Relaxed structures from a DFT study of these cases:
- Fe (Im-3m)
- pseudomorphic Fe on fcc Co(100)

They can include metastable forms and reference structures, such as a clean host or a free molecule. Learned potentials proposed many of the starting structures, and made any amorphous part.

Whole layers (Co9Fe, net moment 19.5 μB), relaxed in r2SCAN+rVV10 with the first 2 atoms held:
10
Lattice="2.4772 0 0 0 2.4772 0 0 0 36" pbc="T T F"
Co 0 0 2
Co 1.239 1.239 3.752
Co 0 0 5.506
Co 1.239 1.239 7.26
Co 0 0 9.011
Co 1.239 1.239 10.761
Co 0 0 12.517
Co 1.239 1.239 14.263
Co 0 0 15.989
Fe 1.239 1.239 17.819

Whole layers (Co9Fe, net moment 17.4 μB), relaxed in PBEsol with the first 2 atoms held:
10
Lattice="2.4512 0 0 0 2.4512 0 0 0 35.6227" pbc="T T F"
Co 0 0 1.979
Co 1.226 1.226 3.712
Co 0 0 5.453
Co 1.226 1.226 7.183
Co 0 0 8.916
Co 1.226 1.226 10.652
Co 0 0 12.378
Co 1.226 1.226 14.132
Co 0 0 15.834
Fe 1.226 1.226 17.617

Whole layers (Co9Fe, net moment 17.6 μB), relaxed in rev-vdW-DF2 with the first 2 atoms held:
10
Lattice="2.473 0 0 0 2.473 0 0 0 35.9384" pbc="T T F"
Co 0 0 1.997
Co 1.236 1.236 3.745
Co 0 0 5.502
Co 1.236 1.236 7.248
Co 0 0 8.997
Co 1.236 1.236 10.748
Co 0 0 12.49
Co 1.236 1.236 14.26
Co 0 0 15.975
Fe 1.236 1.236 17.779

Whole layers (Co9Fe, net moment 18.3 μB), relaxed in RPBE with the first 2 atoms held:
10
Lattice="2.5149 0 0 0 2.5149 0 0 0 36.5476" pbc="T T F"
Co 0 0 2.03
Co 1.257 1.257 3.809
Co 0 0 5.594
Co 1.257 1.257 7.371
Co 0 0 9.148
Co 1.258 1.258 10.928
Co 0 0 12.699
Co 1.258 1.258 14.494
Co 0 0 16.235
Fe 1.258 1.258 18.07

Whole layers (Co9Fe2, net moment 22.2 μB), relaxed in r2SCAN+rVV10 with the first 2 atoms held:
11
Lattice="2.4772 0 0 0 2.4772 0 0 0 36" pbc="T T F"
Co 0 0 2
Co 1.239 1.239 3.752
Co 0 0 5.505
Co 1.239 1.239 7.258
Co 0 0 9.008
Co 1.239 1.239 10.757
Co 0 0 12.511
Co 1.239 1.239 14.261
Co 0 0 15.976
Fe 1.239 1.239 17.851
Fe 0 0 19.767

Whole layers (Co9Fe2, net moment 19.9 μB), relaxed in PBEsol with the first 2 atoms held:
11
Lattice="2.4512 0 0 0 2.4512 0 0 0 35.6227" pbc="T T F"
Co 0 0 1.979
Co 1.226 1.226 3.712
Co 0 0 5.453
Co 1.226 1.226 7.183
Co 0 0 8.916
Co 1.226 1.226 10.652
Co 0 0 12.378
Co 1.226 1.226 14.135
Co 0 0 15.829
Fe 1.226 1.226 17.65
Fe 0 0 19.523

Whole layers (Co9Fe2, net moment 20.1 μB), relaxed in rev-vdW-DF2 with the first 2 atoms held:
11
Lattice="2.473 0 0 0 2.473 0 0 0 35.9384" pbc="T T F"
Co 0 0 1.997
Co 1.236 1.236 3.745
Co 0 0 5.502
Co 1.236 1.236 7.248
Co 0 0 8.997
Co 1.236 1.236 10.749
Co 0 0 12.49
Co 1.236 1.236 14.263
Co 0 0 15.971
Fe 1.236 1.236 17.813
Fe 0 0 19.708

Whole layers (Co9Fe2, net moment 20.9 μB), relaxed in RPBE with the first 2 atoms held:
11
Lattice="2.5149 0 0 0 2.5149 0 0 0 36.5476" pbc="T T F"
Co 0 0 2.03
Co 1.257 1.257 3.809
Co 0 0 5.594
Co 1.257 1.257 7.371
Co 0 0 9.147
Co 1.257 1.257 10.926
Co 0 0 12.697
Co 1.257 1.257 14.495
Co 0 0 16.225
Fe 1.257 1.257 18.113
Fe 0 0 20.038

Whole layers (Co9Fe3, net moment 11.8 μB), relaxed in PBEsol with the first 2 atoms held:
12
Lattice="2.4512 0 0 0 2.4512 0 0 0 35.6227" pbc="T T F"
Co 0 0 1.979
Co 1.226 1.226 3.712
Co 0 0 5.453
Co 1.226 1.226 7.183
Co 0 0 8.917
Co 1.226 1.226 10.653
Co 0 0 12.381
Co 1.226 1.226 14.13
Co 0 0 15.84
Fe 1.226 1.226 17.6
Fe 0 0 19.338
Fe 1.226 1.226 21.184

Whole layers (Co9Fe3, net moment 11.9 μB), relaxed in rev-vdW-DF2 with the first 2 atoms held:
12
Lattice="2.473 0 0 0 2.473 0 0 0 35.9384" pbc="T T F"
Co 0 0 1.997
Co 1.236 1.236 3.745
Co 0 0 5.502
Co 1.236 1.236 7.249
Co 0 0 8.999
Co 1.236 1.236 10.751
Co 0 0 12.494
Co 1.236 1.236 14.262
Co 0 0 15.983
Fe 1.237 1.237 17.766
Fe 0 0 19.55
Fe 1.236 1.236 21.422

Whole layers (Co9Fe3, net moment 23.5 μB), relaxed in RPBE with the first 2 atoms held:
12
Lattice="2.5149 0 0 0 2.5149 0 0 0 36.5476" pbc="T T F"
Co 0 0 2.03
Co 1.257 1.257 3.809
Co 0 0 5.595
Co 1.257 1.257 7.372
Co 0 0 9.149
Co 1.257 1.257 10.929
Co 0 0 12.699
Co 1.257 1.257 14.498
Co 0 0 16.228
Fe 1.257 1.257 18.106
Fe 0 0 20.087
Fe 1.257 1.257 22.013

Whole layers (Co9Fe3, net moment 25 μB), relaxed in r2SCAN+rVV10 with the first 2 atoms held:
12
Lattice="2.4772 0 0 0 2.4772 0 0 0 36" pbc="T T F"
Co 0 0 2
Co 1.239 1.239 3.752
Co 2.476 2.476 5.504
Co 1.236 1.236 7.258
Co 2.474 2.474 9.006
Co 1.234 1.234 10.755
Co 2.472 2.472 12.508
Co 1.233 1.233 14.257
Co 2.471 2.471 15.977
Fe 1.232 1.232 17.836
Fe 2.471 2.471 19.801
Fe 1.233 1.233 21.709

Whole layers (Co9Fe, net moment 19.4 μB), relaxed in r2SCAN+rVV10 with the first 2 atoms held:
10
Lattice="2.4772 0 0 0 2.4772 0 0 0 36" pbc="T T F"
Co 0 0 2
Co 1.239 1.239 3.752
Co 0 0 5.506
Co 1.239 1.239 7.261
Co 0 0 9.007
Co 1.239 1.239 10.762
Co 0 0 12.511
Co 1.239 1.239 14.226
Fe 0 0 16.1
Co 1.239 1.239 17.915

Whole layers (Co9Fe, net moment 17.3 μB), relaxed in PBEsol with the first 2 atoms held:
10
Lattice="2.4512 0 0 0 2.4512 0 0 0 35.6227" pbc="T T F"
Co 0 0 1.979
Co 1.226 1.226 3.712
Co 0 0 5.453
Co 1.226 1.226 7.182
Co 0 0 8.918
Co 1.226 1.226 10.646
Co 0 0 12.392
Co 1.226 1.226 14.102
Fe 0 0 15.904
Co 1.226 1.226 17.66

Whole layers (Co9Fe, net moment 17.5 μB), relaxed in rev-vdW-DF2 with the first 2 atoms held:
10
Lattice="2.473 0 0 0 2.473 0 0 0 35.9384" pbc="T T F"
Co 0 0 1.997
Co 1.236 1.236 3.745
Co 0 0 5.502
Co 1.236 1.236 7.246
Co 0 0 8.997
Co 1.236 1.236 10.74
Co 0 0 12.503
Co 1.236 1.236 14.225
Fe 0 0 16.049
Co 1.236 1.236 17.834

Whole layers (Co9Fe, net moment 18.2 μB), relaxed in RPBE with the first 2 atoms held:
10
Lattice="2.5149 0 0 0 2.5149 0 0 0 36.5476" pbc="T T F"
Co 0 0 2.03
Co 1.257 1.257 3.809
Co 0 0 5.595
Co 1.257 1.257 7.371
Co 0 0 9.15
Co 1.257 1.257 10.923
Co 0 0 12.714
Co 1.257 1.257 14.458
Fe 0 0 16.33
Co 1.257 1.257 18.156
